Relaxed structures from a DFT study of CH3N(C)CH2CH2NCH3 adsorbed on Al/Ni-terminated NiAl(110)

They can include metastable forms and reference structures, such as a clean host or a free molecule. Learned potentials proposed many of the starting structures, and made any amorphous part.

A slab (Al32C5H10N2Ni32), relaxed in rev-vdW-DF2 with the first 32 atoms held:
81
Lattice="9.9787 0 0 -3.3262 9.408 0 0 0 22.5" pbc="T T F"
Ni 0 0 6
Al 2.495 0 6
Ni 4.989 0 6
Al 7.484 0 6
Al -0.832 2.352 6
Ni 1.663 2.352 6
Al 4.158 2.352 6
Ni 6.652 2.352 6
Ni -1.663 4.704 6
Al 0.832 4.704 6
Ni 3.326 4.704 6
Al 5.821 4.704 6
Al -2.495 7.056 6
Ni 0 7.056 6
Al 2.495 7.056 6
Ni 4.989 7.056 6
Al 0.832 1.176 8.037
Ni 3.326 1.176 8.037
Al 5.821 1.176 8.037
Ni 8.316 1.176 8.037
Ni 0 3.528 8.037
Al 2.495 3.528 8.037
Ni 4.989 3.528 8.037
Al 7.484 3.528 8.037
Al -0.832 5.88 8.037
Ni 1.663 5.88 8.037
Al 4.158 5.88 8.037
Ni 6.653 5.88 8.037
Ni -1.663 8.232 8.037
Al 0.832 8.232 8.037
Ni 3.326 8.232 8.037
Al 5.821 8.232 8.037
Al 2.516 0.023 10.017
Ni 4.992 -0.001 10.018
Ni 6.624 2.316 9.991
Al 9.142 2.321 10.031
Al 4.151 2.352 10.041
Ni 5.024 7.033 10.043
Ni -3.307 9.381 10.014
Al 4.165 9.384 10.033
Ni 1.657 2.383 10.061
Ni -1.605 4.713 10.122
Al 0.857 4.713 10.068
Ni 3.332 4.708 10.06
Al 5.851 4.708 10.095
Al -2.48 7.021 10.103
Ni 0.003 7.035 10.099
Al 2.512 7.061 10.055
Ni -1.592 8.344 11.917
Ni 8.299 1.107 11.96
Ni 3.33 1.188 11.981
Al 7.447 3.419 12.014
Ni -0.051 3.458 12.027
Ni 4.968 3.472 11.979
Ni 3.375 8.233 11.98
Al 0.82 1.175 12.147
Ni 6.692 5.846 12.149
Ni 1.788 5.944 12.107
Al 5.846 8.229 12.123
Al 5.824 1.145 12.178
Al 2.507 3.523 12.178
Al 4.238 5.869 12.165
Al 0.879 8.258 12.15
Al -0.785 5.887 12.259
C 0.862 4.651 13.214
N -1.877 5.824 13.866
H 7.709 3.758 14.158
H -1.821 7.93 14.166
N 0.71 4.777 14.557
C 8.137 4.623 14.7
C -1.968 7.002 14.746
H 2.522 5.766 14.893
H -0.373 3.068 15.07
C -0.433 4.162 15.226
H 7.02 7.056 15.235
C 1.513 5.729 15.322
H 1.092 6.749 15.265
H -1.193 6.979 15.535
H 7.468 4.757 15.57
H -0.342 4.364 16.302
H 1.562 5.413 16.374

A slab (Al32C5H10N2Ni32), relaxed in rev-vdW-DF2 with the first 32 atoms held:
81
Lattice="9.9787 0 0 -3.3262 9.408 0 0 0 22.5" pbc="T T F"
Ni 0 0 6
Al 2.495 0 6
Ni 4.989 0 6
Al 7.484 0 6
Al -0.832 2.352 6
Ni 1.663 2.352 6
Al 4.158 2.352 6
Ni 6.652 2.352 6
Ni -1.663 4.704 6
Al 0.832 4.704 6
Ni 3.326 4.704 6
Al 5.821 4.704 6
Al -2.495 7.056 6
Ni 0 7.056 6
Al 2.495 7.056 6
Ni 4.989 7.056 6
Al 0.832 1.176 8.037
Ni 3.326 1.176 8.037
Al 5.821 1.176 8.037
Ni 8.316 1.176 8.037
Ni 0 3.528 8.037
Al 2.495 3.528 8.037
Ni 4.989 3.528 8.037
Al 7.484 3.528 8.037
Al -0.832 5.88 8.037
Ni 1.663 5.88 8.037
Al 4.158 5.88 8.037
Ni 6.653 5.88 8.037
Ni -1.663 8.232 8.037
Al 0.832 8.232 8.037
Ni 3.326 8.232 8.037
Al 5.821 8.232 8.037
Ni 6.675 2.316 10.037
Al 4.161 2.357 10.038
Ni 3.353 4.726 10.004
Al 5.842 4.702 10.04
Al -2.487 7.056 10.047
Ni -0.001 7.055 10.041
Ni 4.992 7.06 10.04
Al -0.845 9.396 10.049
Ni 1.661 9.399 10.043
Al 4.128 9.366 9.994
Ni 9.947 0.028 10.081
Ni 1.648 2.319 10.111
Al -0.801 2.382 10.118
Ni -1.633 4.711 10.055
Al 0.837 4.695 10.098
Al 2.495 7.06 10.066
Ni 8.165 1.067 11.929
Ni 3.284 1.178 11.95
Ni 5.01 3.552 11.967
Ni 1.696 5.919 11.999
Ni 6.678 5.864 11.984
Ni -1.654 8.233 11.993
Al 5.72 1.215 12.15
Al 7.48 3.527 12.078
Al 2.561 3.591 12.054
Al 5.882 8.165 12.108
Ni 3.326 8.252 12.112
Ni 0.072 3.579 12.165
Al -0.804 5.886 12.187
Al 4.179 5.884 12.156
Al 0.818 8.247 12.175
Al 0.779 1.145 12.314
C 4.311 9.347 13.323
N 0.363 2.231 13.882
H 8.235 2.342 14.138
H 2.453 2.456 14.274
N 4.516 9.309 14.64
C 9.131 2.089 14.722
C 1.485 2.495 14.803
H 3.137 7.76 14.911
H 9.823 0.106 15.332
C 8.889 0.702 15.331
H 1.383 3.488 15.278
H -0.786 2.832 15.537
C 3.931 8.26 15.477
H 1.541 1.727 15.598
H 4.703 7.517 15.75
H 8.562 0.801 16.378
H 3.522 8.701 16.399

A slab (Al32C5H10N2Ni32), relaxed in rev-vdW-DF2 with the first 32 atoms held:
81
Lattice="9.9787 0 0 -3.3262 9.408 0 0 0 22.5" pbc="T T F"
Ni 0 0 6
Al 2.495 0 6
Ni 4.989 0 6
Al 7.484 0 6
Al -0.832 2.352 6
Ni 1.663 2.352 6
Al 4.158 2.352 6
Ni 6.652 2.352 6
Ni -1.663 4.704 6
Al 0.832 4.704 6
Ni 3.326 4.704 6
Al 5.821 4.704 6
Al -2.495 7.056 6
Ni 0 7.056 6
Al 2.495 7.056 6
Ni 4.989 7.056 6
Al 0.832 1.176 8.037
Ni 3.326 1.176 8.037
Al 5.821 1.176 8.037
Ni 8.316 1.176 8.037
Ni 0 3.528 8.037
Al 2.495 3.528 8.037
Ni 4.989 3.528 8.037
Al 7.484 3.528 8.037
Al -0.832 5.88 8.037
Ni 1.663 5.88 8.037
Al 4.158 5.88 8.037
Ni 6.653 5.88 8.037
Ni -1.663 8.232 8.037
Al 0.832 8.232 8.037
Ni 3.326 8.232 8.037
Al 5.821 8.232 8.037
Ni 0.026 0.005 10.026
Al 7.506 0.008 10.024
Ni 1.679 2.326 10.047
Al 4.156 2.338 10.049
Ni 6.653 2.35 10.018
Al 9.139 2.357 10.044
Al 0.816 4.687 10.031
Ni 3.319 4.694 10.013
Al 5.797 4.678 10.01
Al 2.528 7.052 10.038
Ni 5.02 7.061 10.032
Ni 1.671 9.393 10.031
Ni 8.303 4.732 10.076
Ni 0.011 7.052 10.137
Al -0.824 9.38 10.106
Al -2.454 7.086 10.155
Ni 1.654 5.837 11.916
Ni 6.517 5.768 11.912
Ni 3.414 8.275 11.944
Ni 8.303 1.179 11.976
Ni -0.032 3.528 11.973
Ni 4.962 3.524 11.97
Al 0.765 1.208 12.138
Al 5.814 1.186 12.12
Ni 3.215 1.287 12.06
Al 2.457 3.573 12.146
Al 4.109 5.886 12.145
Al 1.01 8.186 12.121
Al 5.861 8.243 12.111
Al 7.453 3.498 12.16
Al -0.861 5.832 12.271
Ni -1.573 8.313 12.283
C 0.086 9.402 13.39
N -1.198 6.798 13.911
H 6.745 6.223 14.092
H 0.893 6.859 14.189
N 3.21 0.055 14.704
C 7.591 6.538 14.73
C -0.033 6.971 14.785
H 3.078 2.139 14.888
H 1.55 1.271 15.226
H 7.261 7.435 15.286
C 2.649 1.241 15.35
H 7.781 5.722 15.456
H 0 6.144 15.524
C 0.021 8.279 15.566
H 0.978 8.324 16.121
H -0.79 8.321 16.312
H 2.891 1.226 16.422

A slab (Al32C5H10N2Ni32), relaxed in rev-vdW-DF2 with the first 32 atoms held:
81
Lattice="9.9787 0 0 -3.3262 9.408 0 0 0 22.5" pbc="T T F"
Ni 0 0 6
Al 2.495 0 6
Ni 4.989 0 6
Al 7.484 0 6
Al -0.832 2.352 6
Ni 1.663 2.352 6
Al 4.158 2.352 6
Ni 6.652 2.352 6
Ni -1.663 4.704 6
Al 0.832 4.704 6
Ni 3.326 4.704 6
Al 5.821 4.704 6
Al -2.495 7.056 6
Ni 0 7.056 6
Al 2.495 7.056 6
Ni 4.989 7.056 6
Al 0.832 1.176 8.037
Ni 3.326 1.176 8.037
Al 5.821 1.176 8.037
Ni 8.316 1.176 8.037
Ni 0 3.528 8.037
Al 2.495 3.528 8.037
Ni 4.989 3.528 8.037
Al 7.484 3.528 8.037
Al -0.832 5.88 8.037
Ni 1.663 5.88 8.037
Al 4.158 5.88 8.037
Ni 6.653 5.88 8.037
Ni -1.663 8.232 8.037
Al 0.832 8.232 8.037
Ni 3.326 8.232 8.037
Al 5.821 8.232 8.037
Ni 4.993 0.001 10.043
Al 7.499 0.024 10.011
Ni 1.661 2.319 10.009
Al 4.154 2.33 10.045
Al 9.145 2.351 10.049
Ni -1.633 4.705 10.027
Al 5.855 4.726 10.04
Ni 0.021 7.019 10.048
Al -2.487 7.054 10.041
Ni 6.651 9.404 10.024
Ni 6.629 2.355 10.054
Al 0.867 4.706 10.093
Ni 3.38 4.711 10.117
Al 2.497 7.028 10.104
Ni 4.968 7.061 10.079
Al -0.83 9.383 10.056
Ni 3.379 8.361 11.919
Ni 8.303 1.182 11.979
Al 2.478 3.426 12.012
Ni -0.003 3.475 11.981
Ni 5.023 3.607 12.006
Ni 6.691 5.913 11.985
Ni -1.667 8.182 11.981
Ni 3.289 1.033 12.126
Al 0.833 8.19 12.104
Al 0.815 1.137 12.17
Al 5.808 1.206 12.164
Al 7.499 3.545 12.155
Al -0.812 5.847 12.185
Ni 1.687 5.874 12.155
Al 5.845 8.242 12.166
Al 4.206 5.882 12.311
C 4.166 2.378 13.199
N 3.011 5.851 13.866
H 3.263 7.957 14.111
H 2.111 3.971 14.284
N 4.065 2.52 14.55
H 5.002 4.382 14.727
C 2.828 4.678 14.748
C 3.051 7.057 14.717
H 3.571 0.524 14.925
C 4.109 3.872 15.123
H 2.084 7.214 15.231
H 2.282 1.675 15.345
C 3.379 1.515 15.355
H 3.85 6.979 15.48
H 2.314 5.014 15.666
H 4.209 3.777 16.214
H 3.74 1.559 16.393

A slab (Al32C5H10N2Ni32), relaxed in rev-vdW-DF2 with the first 32 atoms held:
81
Lattice="9.9787 0 0 -3.3262 9.408 0 0 0 22.5" pbc="T T F"
Ni 0 0 6
Al 2.495 0 6
Ni 4.989 0 6
Al 7.484 0 6
Al -0.832 2.352 6
Ni 1.663 2.352 6
Al 4.158 2.352 6
Ni 6.652 2.352 6
Ni -1.663 4.704 6
Al 0.832 4.704 6
Ni 3.326 4.704 6
Al 5.821 4.704 6
Al -2.495 7.056 6
Ni 0 7.056 6
Al 2.495 7.056 6
Ni 4.989 7.056 6
Al 0.832 1.176 8.037
Ni 3.326 1.176 8.037
Al 5.821 1.176 8.037
Ni 8.316 1.176 8.037
Ni 0 3.528 8.037
Al 2.495 3.528 8.037
Ni 4.989 3.528 8.037
Al 7.484 3.528 8.037
Al -0.832 5.88 8.037
Ni 1.663 5.88 8.037
Al 4.158 5.88 8.037
Ni 6.653 5.88 8.037
Ni -1.663 8.232 8.037
Al 0.832 8.232 8.037
Ni 3.326 8.232 8.037
Al 5.821 8.232 8.037
Al 2.491 0.004 10.032
Al 4.153 2.337 10.048
Ni 1.651 2.358 10.017
Ni 6.642 2.377 10.049
Al 9.145 2.354 10.034
Ni 3.346 4.691 10.047
Ni 8.3 4.695 10.041
Al 2.51 7.044 10.036
Ni 0.022 7.056 10.019
Ni 1.661 9.39 10.022
Al 7.479 0.002 10.067
Al 0.83 4.707 10.054
Al 5.819 4.711 10.066
Al -2.476 7.063 10.053
Ni 5.034 7.076 10.124
Ni 6.624 9.387 10.086
Ni 3.309 1.15 11.966
Ni 8.315 1.216 11.961
Ni -0.026 3.537 11.972
Ni 1.669 5.884 11.978
Ni 3.307 8.204 11.963
Ni -1.639 8.277 11.95
Al 5.82 1.135 12.143
Al 0.836 1.204 12.121
Ni 4.929 3.43 12.089
Al -0.819 5.902 12.137
Al 4.137 5.863 12.114
Ni 6.679 5.966 12.067
Al 2.462 3.517 12.153
Al 7.481 3.536 12.153
Al 0.827 8.229 12.171
Al 5.8 8.298 12.528
C 5.853 4.68 13.222
N 5.877 8.22 14.402
N 5.82 4.72 14.576
H 0.413 0.536 14.668
H 4.408 6.756 14.66
H 4.859 2.872 14.77
H 7.283 6.175 14.87
C 5.333 7.118 15.151
C 6.745 9.046 15.218
C 4.984 3.799 15.343
C 6.307 5.892 15.297
H 3.982 4.234 15.517
H -2.311 8.518 15.54
H 6.218 9.385 16.132
H 5.036 7.46 16.162
H 5.456 3.59 16.314
H 6.441 5.611 16.352
